Relaxed point defects in BaCd2As2 (P-3m1)

Each is one defect in a periodic cell, named by the atoms that it adds and removes. Nearby atoms may have rearranged, and its site needn't be the most stable one. Unless it was free, the lattice is the bulk crystal's, which may come from another functional.

One As vacancy (As19Ba10Cd20, charge +3), loosely relaxed in r2SCAN:
49
Lattice="6.8191 -3.937 7.7355 9.0921 0 -7.7355 4.5461 7.874 7.7355" pbc="T T T"
Cd 6.341 1.026 -3.031
Cd 11.844 1.031 -3.03
As 11.339 -1.335 -2.01
Ba 4.537 -0.009 0.043
Ba 13.625 0.005 0.017
Ba 11.411 3.967 0.022
Ba 9.054 -0.095 0.071
As 6.829 1.319 2.026
As 11.325 1.318 1.988
As 9.1 5.234 2.02
As 13.64 5.206 2.016
As 9.084 -2.623 2.076
As 13.664 -2.623 2.111
As 2.263 1.322 2.111
As 15.921 1.295 2.113
Cd 15.921 -1.311 2.666
Cd 13.554 2.605 2.843
Cd 4.615 2.685 2.849
Cd 11.391 6.475 2.841
Cd 6.821 -1.297 2.923
Cd 11.312 -1.255 2.855
Cd 9.079 2.638 2.875
Cd 15.893 6.477 2.85
Cd 15.914 1.882 4.71
Cd 11.342 1.319 4.815
Cd 13.63 5.247 4.834
Cd 4.575 5.259 4.846
Cd 9.066 -2.632 4.893
Cd 6.851 1.3 4.862
Cd 9.078 5.222 4.859
As 6.822 -1.296 5.738
As 11.357 -1.286 5.716
As 4.574 2.648 5.706
As 9.106 2.622 5.682
As 13.609 2.638 5.704
As 18.215 2.635 5.725
As 11.372 6.528 5.707
As 6.834 6.556 5.695
Ba 9.111 0.033 7.716
Ba 6.869 3.936 7.733
Ba 4.576 7.852 7.716
Ba 13.588 0.043 7.789
Ba 11.351 3.945 7.758
Ba 15.91 3.927 7.796
As 11.4 1.329 9.771
As 9.104 5.254 9.818
Cd 13.676 2.631 10.636
Cd 9.184 2.654 10.593
Cd 9.119 5.271 12.628

One As vacancy (As19Ba10Cd20, charge +1), loosely relaxed in r2SCAN:
49
Lattice="6.8191 -3.937 7.7355 9.0921 0 -7.7355 4.5461 7.874 7.7355" pbc="T T T"
Cd 11.375 -1.291 -4.889
Cd 6.872 1.325 -2.911
Cd 11.315 1.331 -2.921
As 11.342 -1.268 -2.061
Ba 15.905 -3.919 0
Ba 4.552 -0.004 -0.001
Ba 9.091 -0.041 0.034
Ba 13.651 -0.023 -0.002
Ba 11.384 3.949 0.027
As 9.104 -2.632 2.033
As 2.231 1.346 2.042
As 6.827 1.316 2.021
As 11.366 1.306 2.016
As 9.105 5.249 2.027
As 13.644 5.24 2.025
As 13.691 -2.604 2.058
As 15.918 1.25 2.054
Cd 6.827 -1.317 2.863
Cd 11.388 -1.327 2.863
Cd 4.538 2.617 2.86
Cd 9.1 2.629 2.871
Cd 13.655 2.615 2.851
Cd 11.38 6.574 2.863
Cd 15.916 -1.31 3.233
Cd 6.797 1.306 4.849
Cd 11.359 1.303 4.843
Cd 15.911 1.322 4.797
Cd 13.66 5.237 4.846
Cd 9.118 -2.635 4.86
Cd 4.535 5.244 4.855
Cd 9.11 5.26 4.862
As 6.826 -1.317 5.656
As 11.42 -1.312 5.678
As 4.492 2.623 5.675
As 9.086 2.632 5.667
As 13.656 2.589 5.662
As 18.157 2.599 5.666
As 6.823 6.556 5.681
As 11.413 6.583 5.672
Ba 9.075 -0.002 7.723
Ba 6.829 3.921 7.725
Ba 11.363 3.936 7.732
Ba 15.934 3.936 7.731
Ba 13.614 0.023 7.77
As 11.366 1.312 9.764
As 9.091 5.248 9.769
Cd 9.079 2.632 10.585
Cd 13.645 2.617 10.614
Cd 9.075 5.261 12.58

One interstitial As atom (As21Ba10Cd20, charge +1), relaxed in r2SCAN:
51
Lattice="6.8191 -3.937 7.7355 9.0921 0 -7.7355 4.5461 7.874 7.7355" pbc="T T T"
Cd 9.188 1.862 -4.913
Cd 11.42 -1.391 -4.804
Cd 11.51 1.246 -2.85
Cd 6.713 1.114 -2.848
As 9.118 2.494 -2.143
As 11.421 -1.305 -1.973
Ba 4.601 -0.056 0.009
Ba 9.097 -0.046 0.041
Ba 11.364 3.921 -0.011
Ba 13.72 -0.068 0.162
As 2.43 1.201 2.03
As 6.845 1.287 2.042
As 9.048 5.151 2.042
As 13.656 5.289 2.025
As 13.594 -2.889 2.066
As 9.104 -2.636 2.108
As 11.384 1.29 2.06
As 15.942 1.451 2.2
Cd 6.845 -1.302 2.923
Cd 11.404 -1.344 2.92
Cd 4.65 2.615 2.932
Cd 9.088 2.57 2.897
Cd 13.533 2.797 2.895
Cd 11.313 6.368 2.863
As 14.709 -0.027 3.859
Cd 4.601 -2.574 4.938
Cd 9.111 -2.632 4.906
Cd 6.856 1.28 4.897
Cd 11.37 1.322 4.877
Cd 4.617 5.193 4.877
Cd 9.083 5.165 4.868
Cd 13.66 5.392 4.887
Cd 15.965 1.998 4.986
As 11.379 -1.318 5.72
As 9.106 2.584 5.746
As 13.568 2.836 5.732
As 6.86 6.53 5.706
As 11.335 6.483 5.724
As 6.865 -1.307 5.754
As 4.599 2.599 5.76
As 18.298 2.679 5.783
Ba 13.686 0.012 7.646
Ba 4.624 7.818 7.693
Ba 9.12 -0.03 7.807
Ba 6.86 3.937 7.773
Ba 11.36 3.932 7.81
Ba 15.868 3.96 7.843
As 11.411 1.268 9.8
As 9.137 5.232 9.843
Cd 13.666 2.593 10.631
Cd 9.242 2.665 10.697

One interstitial As atom (As21Ba10Cd20, charge +3), relaxed in r2SCAN:
51
Lattice="6.8191 -3.937 7.7355 9.0921 0 -7.7355 4.5461 7.874 7.7355" pbc="T T T"
Cd 11.45 -1.351 -4.863
Cd 6.922 0.909 -2.932
Cd 11.517 1.22 -2.932
As 8.944 2.707 -2.101
As 11.395 -1.339 -2.013
Ba 0.106 0.01 0.034
Ba 4.634 -0.03 0.032
Ba 9.11 -0.035 0.04
Ba 11.375 3.935 0.017
Ba 13.683 -0.026 0.063
Ba 6.843 3.911 0.263
As 9.113 -2.672 2.043
As 13.689 5.248 2.036
As 13.703 -2.701 2.089
As 2.377 1.279 2.06
As 6.856 1.263 2.104
As 11.372 1.297 2.083
As 15.981 1.31 2.102
As 9.135 5.229 2.082
Cd 11.361 -1.398 2.824
Cd 16.043 -1.378 2.826
Cd 13.661 2.674 2.802
Cd 11.404 6.455 2.84
Cd 6.853 -1.327 2.906
Cd 4.618 2.612 2.943
Cd 9.061 2.63 2.894
As 13.703 -0.016 4.581
Cd 9.021 -2.69 4.797
Cd 11.095 1.43 4.81
Cd 16.246 1.502 4.809
Cd 13.718 5.278 4.774
Cd 6.808 1.282 4.902
Cd 4.618 5.245 4.917
Cd 9.115 5.232 4.877
As 11.623 -1.246 5.624
As 13.673 2.392 5.647
As 6.892 -1.301 5.744
As 6.908 6.579 5.736
As 4.543 2.622 5.757
As 9.019 2.659 5.774
As 18.331 2.696 5.787
As 11.433 6.368 5.778
Ba 9.157 0 7.784
Ba 11.397 3.843 7.798
Ba 6.844 3.947 7.775
Ba 15.962 3.891 7.768
As 9.153 5.235 9.791
As 11.408 1.281 9.865
Cd 9.219 2.668 10.627
Cd 13.688 2.592 10.657
Cd 9.167 5.29 12.611

One interstitial As atom (As21Ba10Cd20, charge -1), loosely relaxed in r2SCAN:
51
Lattice="6.8191 -3.937 7.7355 9.0921 0 -7.7355 4.5461 7.874 7.7355" pbc="T T T"
Cd 11.376 -1.267 -4.897
Cd 12.001 1.155 -3.054
As 9.49 1.203 -2.984
Cd 6.631 1.361 -2.86
As 11.519 -1.426 -2.08
As 8.647 2.918 -1.576
Ba 11.341 3.88 -0.051
Ba 4.62 0.003 -0.044
Ba 13.613 0.004 0.029
Ba 9.087 0.066 -0.026
Ba 13.627 7.866 0.019
As 2.425 1.324 1.804
As 13.55 -2.578 2.039
As 13.629 5.266 2.045
As 9.051 -2.584 2.06
As 6.839 1.346 2.081
As 11.351 1.347 2.054
As 15.881 1.319 2.135
As 9.079 5.292 2.066
Cd 15.987 -1.321 2.603
Cd 4.6 2.714 2.813
Cd 6.798 -1.28 2.924
Cd 11.301 -1.259 2.867
Cd 9.098 2.683 2.863
Cd 13.599 2.667 2.903
Cd 11.365 6.616 2.867
Cd 9.051 -2.6 4.926
Cd 6.909 1.302 4.877
Cd 15.812 1.336 4.939
Cd 11.362 1.35 4.878
Cd 4.556 5.265 4.92
Cd 9.063 5.253 4.884
Cd 13.669 5.332 4.861
As 11.265 -1.25 5.7
As 9.11 2.649 5.708
As 18.181 2.553 5.743
As 4.726 2.662 5.74
As 13.58 2.726 5.707
As 6.808 6.582 5.731
As 11.315 6.564 5.657
As 6.818 -1.298 5.754
Ba 9.093 0.073 7.737
Ba 11.342 3.993 7.744
Ba 15.886 3.96 7.739
Ba 6.854 3.947 7.791
Ba 13.448 0.174 7.903
As 9.095 5.271 9.811
As 11.3 1.415 9.875
Cd 9.032 2.664 10.683
Cd 13.642 2.697 10.662
Cd 9.163 5.148 12.661

One interstitial As atom (As21Ba10Cd20, charge -3), loosely relaxed in r2SCAN:
51
Lattice="6.8191 -3.937 7.7355 9.0921 0 -7.7355 4.5461 7.874 7.7355" pbc="T T T"
Ba 9.085 0.007 -7.563
Cd 11.331 -1.293 -4.884
As 9.105 0.004 -3.873
Cd 6.872 1.3 -2.857
Cd 11.345 1.298 -2.866
As 11.546 -1.408 -1.976
As 9.091 2.837 -1.924
Ba 9.116 -0.008 -0.182
Ba 4.553 -0.007 -0.008
Ba 13.639 -0.014 0
Ba 11.363 3.933 -0.005
As 2.473 1.423 1.917
As 13.651 5.035 1.926
As 9.035 -2.625 2.013
As 13.467 -2.533 1.973
As 6.892 1.302 1.995
As 11.316 1.314 2.005
As 15.961 1.262 2.073
As 9.091 5.282 2.108
Cd 6.815 -1.314 2.849
Cd 11.273 -1.288 2.783
Cd 13.64 2.524 2.796
Cd 4.648 2.667 2.801
Cd 9.101 2.655 2.837
Cd 15.961 -1.343 2.877
Cd 11.395 6.581 2.866
Cd 6.828 1.268 4.837
Cd 11.364 1.284 4.822
Cd 13.607 5.278 4.849
Cd 9.104 -2.625 4.882
Cd 15.917 1.408 4.935
Cd 4.546 5.219 4.893
Cd 9.001 5.208 4.931
As 11.399 -1.323 5.627
As 4.556 2.591 5.623
As 6.884 -1.315 5.715
As 9.078 2.57 5.656
As 18.242 2.62 5.724
As 13.598 2.672 5.656
As 6.755 6.57 5.733
As 11.182 6.452 5.802
Ba 9.14 0.019 7.728
Ba 13.638 0.04 7.727
Ba 6.835 3.898 7.731
Ba 11.323 3.927 7.725
Ba 15.914 3.946 7.723
As 11.389 1.368 9.807
As 9.068 5.258 9.836
Cd 9.102 2.65 10.643
Cd 13.64 2.668 10.628
Cd 9.191 5.22 12.683

One interstitial As atom (As21Ba10Cd20, charge +2, atomic moments summing to 0.5 μB), relaxed in r2SCAN:
51
Lattice="6.8191 -3.937 7.7355 9.0921 0 -7.7355 4.5461 7.874 7.7355" pbc="T T T"
Cd 11.441 -1.336 -4.848
Cd 6.9 0.953 -2.94
Cd 11.442 1.271 -2.899
As 9.037 2.647 -2.076
As 11.395 -1.332 -2.025
Ba 0.104 -0.005 0.033
Ba 4.613 -0.025 0.034
Ba 9.113 -0.036 0.034
Ba 13.677 -0.017 0.049
Ba 11.392 3.923 0.013
Ba 6.846 3.907 0.217
As 9.124 -2.662 2.043
As 13.698 5.227 2.044
As 13.697 -2.715 2.069
As 2.355 1.284 2.061
As 6.849 1.26 2.099
As 11.36 1.306 2.066
As 16.004 1.311 2.072
As 9.132 5.23 2.079
Cd 11.387 -1.374 2.811
Cd 16.003 -1.36 2.812
Cd 13.676 2.632 2.803
Cd 11.414 6.446 2.838
Cd 6.867 -1.338 2.91
Cd 4.602 2.604 2.94
Cd 9.06 2.628 2.878
Cd 9.085 -2.655 4.828
As 13.686 -0.018 4.752
Cd 11.132 1.42 4.805
Cd 16.226 1.457 4.801
Cd 13.718 5.236 4.807
Cd 6.816 1.281 4.902
Cd 4.628 5.232 4.909
Cd 9.11 5.236 4.874
As 11.515 -1.295 5.647
As 6.885 -1.306 5.746
As 13.688 2.484 5.667
As 4.562 2.619 5.747
As 6.894 6.573 5.724
As 9.044 2.654 5.764
As 18.324 2.681 5.764
As 11.417 6.399 5.764
Ba 9.169 -0.01 7.776
Ba 6.852 3.946 7.768
Ba 11.408 3.859 7.791
Ba 15.96 3.902 7.76
As 9.154 5.242 9.794
As 11.417 1.282 9.852
Cd 9.219 2.663 10.609
Cd 13.686 2.611 10.65
Cd 9.164 5.286 12.616

One interstitial As atom (As21Ba10Cd20, charge -2, atomic moments summing to 0.5 μB), relaxed in r2SCAN:
51
Lattice="6.8191 -3.937 7.7355 9.0921 0 -7.7355 4.5461 7.874 7.7355" pbc="T T T"
Ba 9.096 0.004 -7.56
Cd 11.365 -1.371 -4.903
As 9.1 0.004 -3.873
Cd 6.832 1.375 -2.839
Cd 11.367 1.363 -2.84
As 11.512 -1.371 -2.042
As 9.092 2.851 -1.944
Ba 9.1 0.003 -0.184
Ba 4.549 0 -0.003
Ba 13.66 -0.02 0.001
Ba 11.369 3.935 -0.004
As 13.65 5.024 1.94
As 9.04 -2.625 2.011
As 13.501 -2.567 2.035
As 6.885 1.298 1.995
As 11.321 1.29 2.006
As 2.441 1.379 2.016
As 15.958 1.268 2.063
As 9.07 5.262 2.088
Cd 11.274 -1.303 2.81
Cd 13.635 2.501 2.801
Cd 9.099 2.635 2.838
Cd 4.649 2.661 2.82
Cd 11.374 6.514 2.834
Cd 6.823 -1.306 2.858
Cd 15.956 -1.304 2.897
Cd 6.841 1.271 4.837
Cd 11.362 1.295 4.823
Cd 13.607 5.242 4.83
Cd 9.096 -2.634 4.873
Cd 15.924 1.435 4.927
Cd 4.548 5.237 4.889
Cd 9 5.211 4.908
As 4.578 2.609 5.641
As 6.88 -1.314 5.716
As 11.372 -1.308 5.662
As 9.088 2.572 5.667
As 18.239 2.643 5.723
As 13.602 2.667 5.665
As 11.21 6.495 5.708
As 6.763 6.574 5.733
Ba 13.631 0.044 7.742
Ba 6.84 3.889 7.723
Ba 11.332 3.94 7.709
Ba 15.906 3.953 7.728
Ba 9.13 -0.006 7.752
As 11.378 1.363 9.796
As 9.095 5.243 9.802
Cd 9.106 2.64 10.64
Cd 13.627 2.664 10.626
Cd 9.193 5.234 12.656

As in place of one Ba atom (As21Ba9Cd20, charge +1), relaxed in r2SCAN:
50
Lattice="6.8191 -3.937 7.7355 9.0921 0 -7.7355 4.5461 7.874 7.7355" pbc="T T T"
Cd 11.286 -1.289 -4.918
Cd 6.805 1.323 -2.878
Cd 11.327 1.291 -2.921
As 11.313 -1.29 -2.003
As 9.104 2.607 -1.974
Ba 13.655 -0.065 0.032
Ba 4.475 -0.004 0.023
Ba 9.08 -0.008 0.036
Ba 11.388 3.993 0.029
Ba 6.806 3.921 0.067
As 9.109 -2.635 2.025
As 2.228 1.272 2.014
As 13.643 -2.636 2.061
As 6.798 1.257 2.117
As 11.375 1.311 2.06
As 15.923 1.304 2.112
As 9.072 5.262 2.117
As 13.619 5.269 2.053
Cd 15.914 -1.411 2.813
Cd 4.451 2.564 2.837
Cd 9.117 2.599 2.847
Cd 11.429 6.612 2.846
Cd 6.81 -1.386 2.896
Cd 11.425 -1.31 2.866
Cd 13.608 2.695 2.866
Cd 9.24 -2.548 4.762
Cd 15.574 1.103 4.762
Cd 6.798 1.564 4.787
Cd 4.553 5.081 4.782
Cd 9.293 5.143 4.809
Cd 13.619 5.237 4.846
Cd 11.37 1.309 4.87
As 6.814 -1.56 5.704
As 11.347 6.579 5.744
As 6.614 6.676 5.737
As 11.381 -1.284 5.756
As 4.509 2.572 5.752
As 9.07 2.616 5.751
As 13.628 2.631 5.767
As 18.452 2.782 5.765
Ba 9.053 -0.064 7.76
Ba 11.356 3.921 7.781
Ba 15.975 3.937 7.754
Ba 6.751 3.973 7.787
As 11.344 1.275 9.779
As 9.059 5.235 9.76
Cd 9.104 2.625 10.683
Cd 13.597 2.635 10.663
Cd 8.92 5.338 12.496
As 11.389 3.971 14.454

As in place of one Ba atom (As21Ba9Cd20, charge -1), loosely relaxed in r2SCAN:
50
Lattice="6.8191 -3.937 7.7355 9.0921 0 -7.7355 4.5461 7.874 7.7355" pbc="T T T"
Cd 11.342 1.276 -2.877
Cd 6.843 1.273 -2.844
As 11.39 -1.334 -2.043
As 9.102 2.631 -2.031
Ba 4.471 -0.054 -0.048
Ba 13.755 -0.09 0.005
Ba 9.104 -0.038 -0.014
Ba 11.433 3.966 -0.018
As 15.892 -2.671 0.696
As 9.141 -2.691 1.982
As 2.205 1.155 2.034
As 6.782 1.28 1.994
As 11.386 1.273 2.012
As 15.921 1.413 2.039
As 9.101 5.176 1.977
As 13.699 -2.771 2.097
As 13.638 5.206 2.057
Cd 6.841 -1.355 2.798
Cd 9.082 2.582 2.826
Cd 11.389 6.44 2.841
Cd 15.903 6.441 2.847
Cd 11.331 -1.306 2.869
Cd 13.626 2.649 2.887
Cd 4.559 2.664 2.86
Cd 15.93 -1.083 2.991
Cd 6.819 1.267 4.821
Cd 11.358 1.295 4.848
Cd 9.075 5.227 4.822
Cd 9.061 -2.707 4.852
Cd 15.955 1.403 4.901
Cd 13.652 5.219 4.851
Cd 4.548 5.282 4.875
As 6.832 -1.357 5.552
As 11.353 -1.348 5.648
As 4.538 2.597 5.633
As 6.828 6.525 5.623
As 9.083 2.593 5.661
As 13.637 2.596 5.723
As 18.23 2.634 5.691
As 11.368 6.532 5.69
Ba 8.981 -0.083 7.728
Ba 13.614 -0.03 7.708
Ba 11.364 3.905 7.709
Ba 15.998 3.896 7.714
Ba 6.776 3.991 7.699
As 11.344 1.284 9.722
As 9.101 5.217 9.719
Cd 9.117 2.639 10.623
Cd 13.663 2.557 10.576
Cd 9.118 5.208 12.593

As in place of one Ba atom (As21Ba9Cd20, charge -3), loosely relaxed in r2SCAN:
50
Lattice="6.8191 -3.937 7.7355 9.0921 0 -7.7355 4.5461 7.874 7.7355" pbc="T T T"
Cd 11.352 -1.283 -4.89
Cd 11.362 1.339 -2.871
Cd 6.777 1.293 -2.84
As 11.375 -1.249 -2.002
As 9.045 2.572 -2.002
Ba 11.401 4.032 -0.073
Ba 13.673 -0.052 0.02
Ba 4.516 0.025 -0.003
Ba 9.13 0.007 0.028
Ba 6.822 3.946 0.052
As 9.151 -2.617 2.024
As 6.84 1.339 2.039
As 15.894 1.288 2.014
As 9.156 5.246 2.011
As 2.295 1.311 2.063
As 11.39 1.335 2.084
As 13.62 -2.592 2.152
As 13.688 5.201 2.179
Cd 15.927 -1.386 2.804
Cd 11.471 6.592 2.772
Cd 6.878 -1.293 2.859
Cd 11.379 -1.285 2.927
Cd 4.537 2.625 2.907
Cd 9.117 2.649 2.897
Cd 13.658 2.635 2.93
Cd 4.538 -2.469 4.822
Cd 15.683 1.128 4.836
Cd 9.063 -2.647 4.929
Cd 6.831 1.299 4.891
Cd 11.338 1.332 4.93
Cd 13.695 5.219 4.916
Cd 9.216 5.286 4.862
Cd 4.637 5.332 5.039
As 17.716 2.786 5.232
As 7.016 6.577 5.618
As 6.828 -1.29 5.654
As 4.553 2.619 5.711
As 9.078 2.661 5.736
As 11.443 6.563 5.721
As 11.336 -1.282 5.759
As 13.59 2.599 5.793
As 19.408 2.894 6.986
Ba 16.126 3.914 7.712
Ba 6.722 4.085 7.723
Ba 9.048 -0.044 7.754
Ba 11.404 3.968 7.761
As 9.12 5.307 9.714
As 11.413 1.321 9.879
Cd 9.121 2.63 10.399
Cd 13.738 2.645 10.606

As in place of one Ba atom (As21Ba9Cd20, charge -2, atomic moments summing to 0.5 μB), relaxed in r2SCAN:
50
Lattice="6.8191 -3.937 7.7355 9.0921 0 -7.7355 4.5461 7.874 7.7355" pbc="T T T"
Cd 11.33 -1.273 -4.912
Cd 11.375 1.349 -2.883
Cd 6.797 1.313 -2.842
As 11.366 -1.254 -2.024
As 9.075 2.602 -1.992
Ba 13.67 -0.062 0.019
Ba 4.517 0.026 0.006
Ba 9.119 0.005 0.027
Ba 6.817 3.95 0.046
Ba 11.392 3.964 -0.001
As 9.144 -2.615 2.026
As 15.895 1.296 2.03
As 9.157 5.249 2.008
As 13.626 -2.592 2.14
As 2.293 1.314 2.061
As 6.843 1.337 2.051
As 11.38 1.325 2.079
As 13.663 5.226 2.118
Cd 15.932 -1.387 2.805
Cd 11.45 6.602 2.819
Cd 6.878 -1.295 2.877
Cd 11.379 -1.302 2.925
Cd 4.54 2.617 2.903
Cd 9.111 2.65 2.907
Cd 13.637 2.651 2.898
Cd 4.533 -2.455 4.809
Cd 15.641 1.148 4.815
Cd 9.071 -2.651 4.925
Cd 6.825 1.298 4.893
Cd 11.334 1.322 4.927
Cd 13.673 5.247 4.898
Cd 9.208 5.277 4.862
Cd 4.678 5.316 4.977
As 17.769 2.743 5.267
As 7.013 6.57 5.626
As 6.825 -1.311 5.676
As 4.559 2.644 5.731
As 9.081 2.651 5.737
As 11.432 6.575 5.727
As 11.345 -1.286 5.753
As 13.582 2.629 5.76
As 19.426 2.924 7.002
Ba 16.1 3.926 7.718
Ba 6.763 4.065 7.731
Ba 9.058 -0.051 7.754
Ba 11.397 3.958 7.764
As 9.112 5.293 9.744
As 11.425 1.314 9.867
Cd 9.134 2.614 10.403
Cd 13.747 2.652 10.607

Ba in place of one As atom (As19Ba11Cd20, charge +1), relaxed in r2SCAN:
50
Lattice="6.8191 -3.937 7.7355 9.0921 0 -7.7355 4.5461 7.874 7.7355" pbc="T T T"
Cd 11.467 -1.219 -4.839
Cd 4.705 0.101 -3.54
Cd 11.223 1.594 -2.89
Ba 7.455 1.763 -2.624
As 11.396 -1.114 -2.063
Ba 0.061 0.035 0.017
Ba 4.623 -0.025 0.014
Ba 13.694 0.08 0.01
Ba 11.483 4.022 0.069
Ba 9.249 -0.161 0.197
As 2.451 1.322 1.907
As 13.823 -2.499 2.03
As 6.937 1.352 1.967
As 16.02 1.388 2.039
As 9.218 -2.618 2.133
As 11.465 1.424 2.062
As 9.208 5.318 2.068
As 13.781 5.274 2.08
Cd 16.303 -1.164 2.737
Cd 6.875 -1.262 2.899
Cd 11.515 -1.149 2.87
Cd 4.623 2.618 2.895
Cd 9.174 2.656 2.876
Cd 13.78 2.669 2.93
Cd 11.589 6.626 2.872
Cd 16.111 1.08 4.917
Cd 6.831 1.37 4.853
Cd 11.449 1.395 4.908
Cd 9.236 5.124 4.91
Cd 4.564 5.277 4.942
Cd 8.962 -2.511 4.964
Cd 13.793 5.196 4.955
As 6.778 -1.222 5.705
As 11.333 -1.227 5.675
As 13.815 2.521 5.694
As 9.116 2.619 5.692
As 4.559 2.657 5.674
As 18.214 2.659 5.706
As 11.507 6.496 5.686
As 6.875 6.606 5.655
Ba 9.152 0.065 7.711
Ba 6.887 3.995 7.736
Ba 16.017 4 7.744
Ba 11.457 3.933 7.771
Ba 13.575 0.187 7.966
As 9.192 5.285 9.795
As 11.369 1.328 9.851
Cd 13.637 2.591 10.62
Cd 9.136 2.704 10.66
Cd 9.073 5.324 12.614

Ba in place of one As atom (As19Ba11Cd20, charge +3), loosely relaxed in r2SCAN:
50
Lattice="6.8191 -3.937 7.7355 9.0921 0 -7.7355 4.5461 7.874 7.7355" pbc="T T T"
Cd 11.498 -1.269 -4.783
Cd 5.991 0.609 -3.17
Cd 10.94 1.514 -2.736
As 11.378 -1.257 -2.037
Ba 9.104 -0.071 0.021
Ba 0.123 -0.028 -0.008
Ba 13.672 -0.019 -0.033
Ba 11.41 3.929 -0.026
Ba 4.68 -0.128 0.055
Ba 6.747 3.956 0.384
As 2.518 1.189 1.86
As 13.773 5.226 2.014
As 9.114 -2.665 2.07
As 13.784 -2.638 2.141
As 15.987 1.215 2.146
As 6.894 1.26 2.087
As 11.418 1.285 2.064
As 9.165 5.22 2.051
Cd 16.347 -1.526 2.64
Cd 11.257 -1.299 2.813
Cd 13.597 2.701 2.759
Cd 11.512 6.367 2.793
Cd 6.873 -1.337 2.948
Cd 9.103 2.606 2.908
Cd 4.558 2.503 2.998
Ba 14.204 -0.322 4.52
Cd 16.071 2.418 4.586
Cd 11.238 1.401 4.837
Cd 13.746 5.257 4.849
Cd 9.069 -2.673 4.92
Cd 4.606 -2.555 4.931
Cd 6.805 1.29 4.915
Cd 4.638 5.172 4.934
Cd 9.113 5.155 4.882
As 11.402 -1.351 5.712
As 4.508 2.582 5.717
As 9.083 2.598 5.745
As 13.682 2.618 5.745
As 11.42 6.37 5.723
As 6.899 6.525 5.711
As 6.88 -1.303 5.755
As 18.324 2.693 5.782
Ba 9.179 -0.026 7.738
Ba 6.885 3.889 7.754
Ba 11.398 3.873 7.823
Ba 15.987 3.972 7.827
As 9.166 5.2 9.844
As 11.435 1.243 9.873
Cd 9.324 2.635 10.617
Cd 13.71 2.61 10.687

Ba in place of one As atom (As19Ba11Cd20, charge +5), loosely relaxed in r2SCAN:
50
Lattice="6.8191 -3.937 7.7355 9.0921 0 -7.7355 4.5461 7.874 7.7355" pbc="T T T"
Cd 5.932 0.621 -3.13
Cd 11.846 1.021 -2.988
As 11.353 -1.354 -1.973
Ba 13.634 0 0.023
Ba 4.632 -0.079 0.113
Ba 9.083 -0.121 0.116
Ba 11.443 3.947 0.052
Ba 6.746 3.999 0.375
As 13.712 5.208 2.017
As 9.073 -2.66 2.108
As 2.45 1.211 2.098
As 6.881 1.28 2.111
As 11.39 1.281 2.089
As 9.156 5.222 2.078
As 13.725 -2.657 2.157
As 15.972 1.255 2.154
Cd 16.176 -1.459 2.313
Cd 11.201 -1.297 2.845
Cd 13.567 2.701 2.79
Cd 11.477 6.378 2.843
Cd 9.09 2.628 2.935
Cd 15.967 6.42 2.922
Cd 6.852 -1.317 3.009
Cd 4.676 2.656 2.96
Ba 14.15 -0.304 4.466
Cd 16.053 2.417 4.617
Cd 6.853 1.267 4.939
Cd 11.209 1.413 4.858
Cd 4.643 5.238 4.925
Cd 9.104 5.174 4.913
Cd 13.66 5.252 4.857
Cd 9.039 -2.655 4.95
Cd 4.644 -2.581 4.974
As 11.383 -1.33 5.738
As 13.661 2.624 5.743
As 6.897 6.543 5.743
As 6.868 -1.295 5.849
As 4.581 2.636 5.768
As 9.074 2.619 5.766
As 18.305 2.672 5.803
As 11.397 6.413 5.775
Ba 4.646 7.795 7.728
Ba 9.208 0.031 7.753
Ba 6.904 3.91 7.789
Ba 11.38 3.902 7.832
Ba 15.957 3.938 7.868
As 11.448 1.301 9.875
As 9.16 5.218 9.889
Cd 9.317 2.651 10.648
Cd 13.729 2.625 10.721

Ba in place of one As atom (As19Ba11Cd20, charge -1), loosely relaxed in r2SCAN:
50
Lattice="6.8191 -3.937 7.7355 9.0921 0 -7.7355 4.5461 7.874 7.7355" pbc="T T T"
Cd 11.451 -1.198 -4.891
Cd 6.906 1.453 -2.981
Cd 11.214 1.363 -2.574
As 11.467 -1.452 -2.147
Ba 8.933 2.516 -0.417
Ba 13.627 -0.006 -0.052
Ba 11.723 4.097 -0.083
Ba 9.238 -0.63 -0.028
Ba 4.577 0.073 -0.035
As 13.606 -2.631 1.902
As 11.295 1.31 1.904
As 6.869 1.352 1.908
As 9.086 5.138 1.944
As 2.233 1.363 2.045
As 13.706 5.302 2.004
As 9.094 -2.778 2.121
As 15.87 1.228 2.1
Cd 11.392 -1.362 2.805
Cd 6.829 -1.281 2.809
Cd 13.664 2.614 2.806
Cd 11.347 6.602 2.773
Cd 4.493 2.591 2.865
Cd 9.085 2.602 2.974
Cd 15.945 -1.351 3.378
Cd 6.876 1.336 4.838
Cd 11.327 1.335 4.754
Cd 9.139 5.254 4.823
Cd 13.633 5.31 4.761
Cd 9.095 -2.634 4.886
Cd 4.626 5.281 4.869
Cd 15.836 1.123 5.099
As 6.852 -1.267 5.609
As 11.342 -1.272 5.604
As 4.686 2.642 5.604
As 18.302 2.653 5.64
As 13.534 2.762 5.562
As 11.35 6.668 5.566
As 9.116 2.627 5.711
As 6.897 6.565 5.69
Ba 15.958 3.777 7.63
Ba 6.858 -3.862 7.737
Ba 13.168 0.405 7.703
Ba 6.859 3.919 7.746
Ba 11.325 3.998 7.699
Ba 9.03 -0.011 7.775
As 9.102 5.277 9.715
As 11.232 1.368 9.84
Cd 13.655 2.522 10.625
Cd 8.943 2.647 10.635
Cd 9.183 5.202 12.554
